Relaxed structures: In0.25Al0.1875Ga0.5625As/In0.5625Al0.0625Ga0.375As0.75P0.25 on GaAs(001)

Each layer is strained to the substrate's lattice, and an alloy is one quasirandom cell.

Bulk In0.5625Al0.0625Ga0.375As0.75P0.25, strained in its (001) plane (1 Al, 12 As, 6 Ga, 9 In and 4 P atoms), relaxed in r2SCAN+rVV10:
32
Lattice="7.9917 0 0 0 7.9917 0 0 0 12.0651" pbc="T T T"
In 0.08 0.036 0.75
In 0.058 3.957 0.692
In 3.96 3.969 0.695
Al 3.919 0.038 0.759
As 5.889 7.968 2.161
P 2.112 0.094 2.286
As 5.996 4.027 2.26
As 2.02 3.91 2.381
Ga 2.058 1.936 3.762
In 5.931 1.97 3.803
In 2.048 6.057 3.838
In 5.931 6.03 3.895
As 0.114 1.961 5.185
P 0.011 6.019 5.307
As 3.873 1.978 5.398
P 3.967 6.01 5.511
In 0.041 3.992 6.788
Ga 3.946 4.009 6.801
In 0.077 7.987 6.847
Ga 3.919 7.975 6.849
As 5.9 0.086 8.246
As 5.89 3.906 8.265
As 2.097 4.008 8.38
P 2.098 7.98 8.358
Ga 2.051 1.94 9.716
Ga 2.055 6.055 9.741
Ga 5.937 1.975 9.751
In 5.942 6.009 9.793
As 0.009 1.976 11.071
As 3.98 1.888 11.222
As 0.124 6.011 11.194
As 3.869 6.113 11.34

A superlattice of the two layers (7 Al, 41 As, 19 Ga, 22 In and 7 P atoms), relaxed in r2SCAN:
96
Lattice="7.9917 0 0 0 7.9917 0 0 0 35.6992" pbc="T T T"
Ga 0.01 4.049 0.691
Ga 3.995 4.05 0.765
In 4.023 7.959 0.805
In 7.983 7.956 0.795
As 1.972 4.103 2.138
As 6.031 3.995 2.181
As 2.002 7.881 2.374
As 6.007 0.006 2.452
In 1.971 2.062 3.729
Al 6.027 2.066 3.726
Al 6.019 5.929 3.718
Ga 1.971 5.925 3.758
As 4.005 5.874 5.099
As 4.096 2.107 5.174
As 7.981 5.967 5.202
As 7.898 2.002 5.28
Ga 4.01 4.009 6.642
In 4.012 7.968 6.633
Ga 7.981 4.003 6.65
Ga 7.979 7.965 6.661
As 1.999 3.994 8.031
As 5.994 3.999 8.05
As 1.913 7.99 8.163
As 6.085 7.982 8.188
Al 6.011 2.047 9.511
Ga 1.978 2.051 9.515
Ga 1.978 5.94 9.507
Ga 6.009 5.937 9.5
As 4 2.096 10.894
As 7.983 2.125 10.941
As 4.007 5.905 10.871
As 7.975 5.876 10.916
Ga 4.014 4.016 12.402
In 4.021 7.984 12.399
In 7.961 7.983 12.4
Ga 7.967 4.017 12.474
As 2.021 4.083 13.814
As 5.96 4.005 13.927
As 1.995 7.906 13.954
As 5.99 0.006 14.061
In 2.012 2.033 15.395
Al 5.966 2.02 15.402
Ga 2.013 5.966 15.364
Al 5.969 5.986 15.409
As 0.019 5.977 16.755
As 3.967 6.083 16.829
As 4.086 1.914 16.927
As 7.889 2.018 16.856
In 0.008 4.024 18.447
In 4 4.026 18.396
In 0.049 7.969 18.432
Al 3.944 7.975 18.393
P 2.12 0.058 19.912
As 5.871 7.924 19.853
As 2.031 3.929 20.041
As 5.976 4.052 20.018
Ga 2.063 1.923 21.384
In 5.924 1.945 21.467
In 2.053 6.06 21.511
In 5.923 6.044 21.629
As 0.124 1.951 22.822
As 3.861 1.969 23.045
P 0.025 6.019 22.988
P 3.948 6.01 23.198
In 0.046 3.977 24.437
In 0.082 0.003 24.503
Ga 3.94 3.997 24.457
Ga 3.91 7.981 24.505
As 5.895 0.085 25.884
As 5.889 3.901 25.912
As 2.098 4.002 26.034
P 2.1 7.984 26.004
Ga 2.055 1.932 27.354
Ga 5.929 1.967 27.388
In 5.933 6.012 27.433
Ga 2.06 6.061 27.375
As 0.011 1.955 28.681
As 0.126 6.03 28.81
As 3.974 1.873 28.862
As 3.862 6.128 28.988
In 0.082 3.951 30.316
In 0.085 0.042 30.444
In 3.945 3.964 30.373
Al 3.908 0.045 30.489
As 6.027 4.01 31.853
As 5.905 7.986 31.861
P 2.09 0.109 32.021
As 1.994 3.901 32.044
Ga 2.019 1.972 33.485
In 5.984 2.019 33.461
In 2.019 6.03 33.513
In 5.984 5.978 33.493
As 0.093 2.057 34.97
As 3.914 2.085 35.011
P 4.019 5.916 35.047
P 7.981 5.939 35.006
